Relaxed structures from a DFT study of the reaction Si-O + HBr → Si-Br + H-O of one molecule with one Si-O bond in organosilicate glass (SiCOH) with CH2 as a quarter of its bridges (modelled as Si32C16O48H32)

They can include metastable forms, forms that only their symmetry keeps from distorting, and reference structures, such as a clean host or a free molecule. Many lattices were held, and may come from another functional. Learned potentials proposed many of the starting structures, and made any amorphous part.

A cell of the film after the gas was taken out (16 C, 32 H, 48 O and 32 Si atoms), relaxed in r2SCAN+rVV10:
128
Lattice="11.8382 0.1619 0.2626 0.1612 11.999 0.07 0.2624 0.0721 12.0268" pbc="T T T"
C 9.423 9.157 0.266
O 8.101 4.084 0.472
H 9.837 10.055 0.747
O 4.798 1.456 0.81
H 1.357 0.964 0.866
O 8.358 6.63 0.936
O 2.359 9.85 0.979
H 7.432 11.542 1.048
H 4.112 3.883 1.372
Si 5.886 9.714 1.535
Si 8.523 8.132 1.565
H 7.284 2.5 1.726
Si 8.062 5.198 1.654
C 6.687 11.355 1.831
O 7.023 8.633 1.946
Si 5.603 0.911 2.133
H 1.1 4.884 2.123
O 6.607 5.141 2.361
C 4.077 4.085 2.45
H 10.307 4.848 2.464
H 2.468 7.39 2.471
O 4.575 9.527 2.469
Si 2.957 9.694 2.473
C 6.686 2.305 2.624
H 3.91 5.172 2.551
H 7.271 11.168 2.749
H 0.245 3.484 2.79
O 2.326 1.726 2.883
C 1.027 4.224 2.997
C 9.342 4.986 2.973
H 1.085 8.312 3.045
H 10.517 8.38 2.978
Si 5.816 3.888 3.118
C 9.48 8.07 3.172
C 2.173 8.199 3.157
Si 2.622 3.306 3.267
O 2.557 11.059 3.252
O 4.593 0.564 3.383
H 7.384 2.009 3.413
H 9.172 4.074 3.562
Si 2.997 0.468 3.697
H 9.057 8.838 3.835
Si 9.627 6.454 4.103
Si 0.611 5.194 4.505
O 11.185 6.358 4.599
O 2.996 3.324 4.864
O 1.897 6.088 4.918
Si 2.453 7.605 4.861
C 6.016 4.133 4.968
H 6.985 4.655 5.04
H 6.887 0.797 5.101
H 5.263 4.865 5.304
O 4.028 7.561 5.263
O 8.679 6.413 5.445
C 2.62 0.62 5.481
H 1.539 0.465 5.59
H 8.233 1.826 5.615
O 0.3 4.161 5.728
C 7.272 1.398 5.937
O 1.678 8.558 5.912
H 8.96 10.716 5.851
Si 3.095 2.274 6.107
O 6.488 7.647 6.133
H 3.269 11.809 6.096
Si 6.11 2.81 6.281
Si 4.957 7.984 6.506
O 4.617 2.258 6.657
Si 7.879 7.044 6.706
O 4.756 9.557 6.82
C 9.12 11.016 6.899
H 10.005 11.675 6.877
O 2.084 2.857 7.244
Si 0.948 4.008 7.199
O 11.154 9.063 7.236
Si 7.576 0.181 7.303
Si 0.9 8.941 7.264
O 8.699 8.241 7.402
O 6.719 3.468 7.646
O 6.31 11.45 7.634
O 1.623 5.408 7.67
O 1.307 10.464 7.663
O 7.565 5.942 7.849
O 4.525 7.188 7.839
Si 9.677 9.478 7.77
Si 5.051 10.567 8.058
O 3.715 11.435 8.323
O 1.284 7.887 8.444
O 11.588 3.819 8.493
Si 6.861 4.71 8.64
O 8.018 0.892 8.709
Si 2.179 11.183 8.839
Si 1.559 6.37 8.979
O 1.447 0.66 9.164
O 5.378 5.118 9.176
Si 4.552 6.499 9.297
H 3.877 2.285 9.421
O 9.804 9.655 9.391
O 5.374 9.771 9.415
O 3.007 6.289 9.739
O 7.743 4.289 9.918
Si 11.625 4.114 10.099
H 11.151 6.483 10.187
H 2.752 9.211 10.189
Si 7.65 0.73 10.271
C 2.11 10.091 10.306
C 12.068 5.904 10.375
O 5.304 7.401 10.413
O 7.591 8.781 10.397
H 1.08 9.726 10.414
O 6.054 0.746 10.489
Si 1.78 1.61 10.484
C 3.56 2.174 10.467
O 0.872 2.959 10.499
Si 5.987 8.855 10.583
O 10.186 3.761 10.708
Si 8.858 9.756 10.716
H 3.613 3.175 10.914
O 8.385 11.311 10.893
Si 8.635 3.549 11.035
O 8.31 1.958 11.097
H 0.504 5.914 11.161
Si 4.691 1.014 11.335
O 4.115 11.581 11.591
Si 2.597 11.01 11.805
H 0.312 0.293 11.941
C 1.386 0.526 11.949
H 10.556 8.607 12.028
O 5.69 9.451 12.04
